Relaxed structures: P42/mnm TiO2(110) on I-4 BPO4(100)

3 cells of TiO2(110) on 2 of BPO4(100), with [1-10] along [001]; the film is strained by +2.5% and −2.9% in the plane and +0.9% along its normal. The learned potential PET-MAD placed the film on the substrate, for up to three pairs of terminations. DFT then relaxed up to 6 Å on each side of the interface, with the rest of the substrate held and the rest of the film rigid, and the same atoms of each slab alone.

The interface (18 B, 144 O, 18 P and 36 Ti atoms), relaxed in r2SCAN+rVV10:
216
Lattice="0 6.6485 0 -8.6168 0 0 0 0 53.76" pbc="T T F"
O -5.845 2.576 7.279
O -1.537 2.576 7.279
O -7.691 0.884 7.883
O -3.383 0.884 7.883
P -6.456 1.774 8.313
P -2.148 1.774 8.313
B -8.53 0.277 8.772
B -4.221 0.277 8.772
O -5.503 0.647 8.974
O -1.195 0.647 8.974
O -8.027 5.855 9.502
O -3.719 5.855 9.502
O -7.061 2.471 9.58
O -2.752 2.471 9.58
O -5.431 4.144 9.991
O -1.123 4.144 9.991
B -6.468 3.299 10.585
B -2.16 3.299 10.585
P -4.329 4.974 10.628
P -0.021 4.974 10.628
O -7.503 4.141 11.212
O -3.195 4.141 11.212
O -5.842 2.506 11.659
O -1.534 2.506 11.659
O -4.93 5.829 11.743
O -0.622 5.829 11.743
O -7.58 0.816 12.159
O -3.272 0.816 12.159
B -4.309 0 12.786
B -0.001 0 12.786
P -6.462 1.666 12.776
P -2.154 1.666 12.776
O -5.35 0.819 13.403
O -1.042 0.819 13.403
O -7.997 5.829 13.825
O -3.689 5.829 13.825
O -7.082 2.505 13.897
O -2.773 2.505 13.897
O -5.421 4.143 14.319
O -1.113 4.143 14.319
B -6.463 3.324 14.938
B -2.154 3.324 14.938
P -4.308 4.986 14.938
P 0 4.986 14.938
O -7.504 4.143 15.557
O -3.196 4.143 15.557
O -5.843 2.505 15.979
O -1.535 2.505 15.979
O -4.928 5.829 16.051
O -0.619 5.829 16.051
O -7.575 0.819 16.473
O -3.267 0.819 16.473
B -4.308 0 17.092
B 0 0 17.092
P -6.463 1.662 17.092
P -2.154 1.662 17.092
O -5.35 0.819 17.712
O -1.042 0.819 17.712
O -7.997 5.829 18.134
O -3.689 5.829 18.134
O -7.082 2.505 18.205
O -2.773 2.505 18.205
O -5.421 4.143 18.627
O -1.113 4.143 18.627
B -6.463 3.324 19.247
B -2.154 3.324 19.247
P -4.308 4.986 19.247
P 0 4.986 19.247
O -7.504 4.143 19.866
O -3.196 4.143 19.866
O -5.843 2.505 20.288
O -1.535 2.505 20.288
O -4.928 5.829 20.359
O -0.619 5.829 20.359
O -7.575 0.819 20.781
O -3.267 0.819 20.781
B -4.308 0 21.43
B -0.007 0.005 21.387
P -6.461 1.672 21.404
P -2.166 1.671 21.399
O -5.358 0.82 22.029
O -1.042 0.832 22.028
O -8.005 5.795 22.404
O -2.847 2.544 22.454
O -7.051 2.558 22.501
O -3.694 5.909 22.547
O -1.151 4.112 22.968
O -5.453 4.305 23.014
P 0 4.937 23.506
B -2.238 3.273 23.558
B -6.438 3.386 23.56
P -4.297 5.066 23.696
O -7.535 4.116 24.183
O -3.205 4.117 24.212
O -1.682 2.312 24.471
O -5.805 2.584 24.563
O -0.536 5.859 24.634
O -4.796 5.829 24.917
O -7.205 0.584 24.98
B -8.486 0.224 25.28
O -2.982 0.508 25.688
P -6.371 1.732 25.706
P -1.97 1.641 25.826
O -0.595 0.976 26.123
B -4.292 6.593 26.133
O -5.145 1.114 26.334
O -7.174 2.474 26.722
O -2.173 2.66 26.893
O -4.348 5.855 27.361
O -7.328 5.866 27.545
O -1.616 5.719 27.631
O -5.864 3.759 28.71
O -0.159 3.766 28.747
Ti -5.954 5.688 28.732
Ti -0.16 5.837 28.703
O -3.075 1.199 28.841
O -0.203 1.235 28.764
Ti -7.359 2.42 28.764
Ti -2.974 5.829 28.824
O -5.923 1.196 28.858
Ti -1.643 2.616 28.859
O -3.112 3.798 28.944
Ti -4.488 2.427 29.088
O -7.306 5.757 30.082
O -4.508 5.808 30.087
O -1.582 5.849 30.133
O -7.344 2.506 30.792
O -1.619 2.507 30.812
O -4.496 2.483 30.877
Ti -0.16 2.554 32.034
Ti -4.479 5.786 32.01
O -5.926 0.466 32.096
O -3.058 0.482 32.097
O -0.147 0.485 32.085
O -5.911 4.513 32.109
O -3.04 4.517 32.095
O -0.18 4.508 32.093
Ti -7.348 5.725 32.053
Ti -1.602 5.968 32.079
Ti -5.953 2.351 32.167
Ti -3.02 2.611 32.189
O -7.356 2.494 33.377
O -4.484 2.494 33.377
O -1.612 2.494 33.377
O -7.356 5.819 34.088
O -4.484 5.819 34.088
O -1.612 5.819 34.088
O -5.92 1.194 35.369
O -3.048 1.194 35.369
O -0.176 1.194 35.369
Ti -7.356 2.494 35.369
Ti -4.484 2.494 35.369
Ti -1.612 2.494 35.369
O -5.92 3.794 35.368
O -3.048 3.794 35.368
O -0.176 3.794 35.368
Ti -5.92 5.818 35.369
Ti -3.048 5.818 35.369
Ti -0.176 5.818 35.369
O -7.356 5.818 36.65
O -4.484 5.818 36.65
O -1.612 5.818 36.65
O -7.356 2.494 37.361
O -4.484 2.494 37.361
O -1.612 2.494 37.361
O -5.92 0.47 38.642
O -3.048 0.47 38.642
O -0.176 0.47 38.642
Ti -5.92 2.494 38.642
Ti -3.048 2.494 38.642
Ti -0.176 2.494 38.642
O -5.92 4.518 38.642
O -3.048 4.518 38.642
O -0.176 4.518 38.642
Ti -7.356 5.818 38.642
Ti -4.484 5.818 38.642
Ti -1.612 5.818 38.642
O -7.356 2.494 39.923
O -4.484 2.494 39.923
O -1.612 2.494 39.923
O -7.356 5.819 40.634
O -4.484 5.819 40.634
O -1.612 5.819 40.634
Ti -5.92 5.819 41.836
Ti -3.047 5.819 41.836
Ti -0.175 5.819 41.836
O -5.922 1.164 41.926
O -3.05 1.164 41.926
O -0.178 1.164 41.926
O -5.922 3.823 41.927
O -3.049 3.823 41.927
O -0.177 3.823 41.927
Ti -7.339 2.494 42.036
Ti -4.467 2.494 42.036
Ti -1.595 2.494 42.036
O -7.357 5.818 43.19
O -4.485 5.818 43.19
O -1.613 5.818 43.19
O -7.356 2.494 43.909
O -4.484 2.494 43.909
O -1.612 2.494 43.909
Ti -7.35 5.819 45.008
Ti -4.478 5.819 45.008
Ti -1.606 5.819 45.008
O -5.915 0.411 45.331
O -3.043 0.411 45.331
O -0.171 0.411 45.331
O -5.917 4.571 45.332
O -3.044 4.571 45.332
O -0.172 4.571 45.332
Ti -5.906 2.499 45.371
Ti -3.034 2.499 45.371
Ti -0.162 2.499 45.371
O -7.349 2.491 46.469
O -4.476 2.491 46.469
O -1.604 2.491 46.469

The strained slab of P42/mnm TiO2(110) alone (72 O and 36 Ti atoms), relaxed in r2SCAN+rVV10:
108
Lattice="0 6.6485 0 -8.6168 0 0 0 0 32" pbc="T T F"
O -7.355 5.825 6.546
O -4.483 5.826 6.546
O -1.611 5.824 6.546
Ti -5.918 5.829 7.645
Ti -3.046 5.829 7.645
Ti -0.173 5.838 7.644
O -5.92 1.258 7.663
O -3.046 1.258 7.663
O -0.174 1.258 7.663
O -5.919 3.746 7.669
O -3.048 3.746 7.67
O -0.175 3.746 7.67
Ti -7.356 2.507 7.985
Ti -4.484 2.5 7.984
Ti -1.612 2.507 7.984
O -7.356 5.822 9.11
O -4.484 5.822 9.11
O -1.611 5.823 9.11
O -7.356 2.49 9.807
O -4.484 2.488 9.807
O -1.612 2.489 9.807
Ti -7.357 5.714 10.979
Ti -4.484 5.714 10.98
Ti -1.612 5.719 10.979
O -5.92 0.488 11.095
O -3.048 0.489 11.094
O -0.176 0.489 11.094
O -5.92 4.494 11.08
O -3.048 4.494 11.08
O -0.176 4.494 11.08
Ti -5.921 2.335 11.163
Ti -3.048 2.339 11.163
Ti -0.176 2.339 11.163
O -7.357 2.495 12.367
O -4.484 2.495 12.367
O -1.612 2.495 12.367
O -7.357 5.819 13.078
O -4.484 5.819 13.078
O -1.612 5.819 13.078
O -5.92 1.194 14.359
O -3.048 1.194 14.359
O -0.176 1.194 14.359
Ti -7.356 2.495 14.359
Ti -4.484 2.495 14.359
Ti -1.612 2.495 14.359
O -5.92 3.794 14.359
O -3.048 3.794 14.359
O -0.176 3.794 14.359
Ti -5.92 5.819 14.359
Ti -3.048 5.819 14.359
Ti -0.176 5.819 14.359
O -7.357 5.819 15.64
O -4.484 5.819 15.64
O -1.612 5.819 15.64
O -7.357 2.495 16.351
O -4.484 2.495 16.351
O -1.612 2.495 16.351
O -5.92 0.47 17.632
O -3.048 0.47 17.632
O -0.176 0.47 17.632
Ti -5.92 2.494 17.632
Ti -3.048 2.494 17.632
Ti -0.176 2.494 17.632
O -5.92 4.519 17.632
O -3.048 4.519 17.632
O -0.176 4.519 17.632
Ti -7.356 5.819 17.632
Ti -4.484 5.819 17.632
Ti -1.612 5.819 17.632
O -7.357 2.495 18.913
O -4.484 2.495 18.913
O -1.612 2.495 18.913
O -7.357 5.819 19.624
O -4.484 5.819 19.624
O -1.612 5.819 19.624
Ti -5.92 5.819 20.826
Ti -3.047 5.819 20.826
Ti -0.175 5.819 20.826
O -5.923 1.164 20.916
O -3.05 1.164 20.916
O -0.178 1.164 20.916
O -5.922 3.823 20.917
O -3.05 3.823 20.917
O -0.177 3.823 20.917
Ti -7.34 2.494 21.026
Ti -4.467 2.494 21.026
Ti -1.595 2.494 21.026
O -7.357 5.819 22.18
O -4.485 5.819 22.18
O -1.613 5.819 22.18
O -7.356 2.495 22.899
O -4.484 2.495 22.899
O -1.612 2.495 22.899
Ti -7.351 5.819 23.998
Ti -4.478 5.819 23.998
Ti -1.606 5.819 23.998
O -5.916 0.411 24.321
O -3.043 0.411 24.321
O -0.171 0.411 24.321
O -5.917 4.572 24.323
O -3.045 4.572 24.323
O -0.172 4.572 24.323
Ti -5.906 2.499 24.361
Ti -3.034 2.499 24.361
Ti -0.162 2.499 24.361
O -7.349 2.492 25.46
O -4.477 2.492 25.46
O -1.605 2.492 25.46
